Relaxed structures from a DFT study of a free-standing 0.77 nm diameter [111] nanowire of Ag (Fm-3m); 19 atoms per repeat

They can include metastable forms, forms that only their symmetry keeps from distorting, and reference structures, such as a clean host or a free molecule. Many lattices were held, and may come from another functional.

A wire (19 Ag atoms), relaxed in PBEsol:
19
Lattice="7.1102 0 0 0 17.7 0 0 -8.85 15.3286" pbc="T F F"
Ag 0 4.425 4.881
Ag 4.808 2.864 4.96
Ag 2.302 5.986 4.96
Ag 2.4 3.558 6.163
Ag 4.71 5.292 6.163
Ag 0 2.014 6.272
Ag 0 6.836 6.273
Ag 2.302 1.303 7.664
Ag 4.71 2.692 7.664
Ag 0 4.425 7.664
Ag 2.4 6.158 7.664
Ag 4.808 7.547 7.664
Ag 0 2.014 9.056
Ag 0 6.836 9.056
Ag 2.4 3.558 9.165
Ag 4.71 5.292 9.165
Ag 4.808 2.864 10.368
Ag 0 4.425 10.448
Ag 2.302 5.986 10.368

A wire (19 Ag atoms), relaxed in r2SCAN:
19
Lattice="7.1102 0 0 0 17.7 0 0 -8.85 15.3286" pbc="T F F"
Ag 0 4.425 4.834
Ag 4.801 2.841 4.921
Ag 2.309 6.009 4.921
Ag 2.398 3.537 6.126
Ag 4.712 5.313 6.126
Ag 0 1.974 6.249
Ag 0 6.876 6.249
Ag 2.309 1.257 7.664
Ag 4.712 2.649 7.664
Ag 0 4.425 7.664
Ag 2.398 6.201 7.664
Ag 4.801 7.593 7.664
Ag 0 1.974 9.08
Ag 0 6.876 9.079
Ag 2.398 3.537 9.203
Ag 4.712 5.313 9.202
Ag 4.801 2.841 10.408
Ag 2.309 6.009 10.408
Ag 0 4.425 10.495
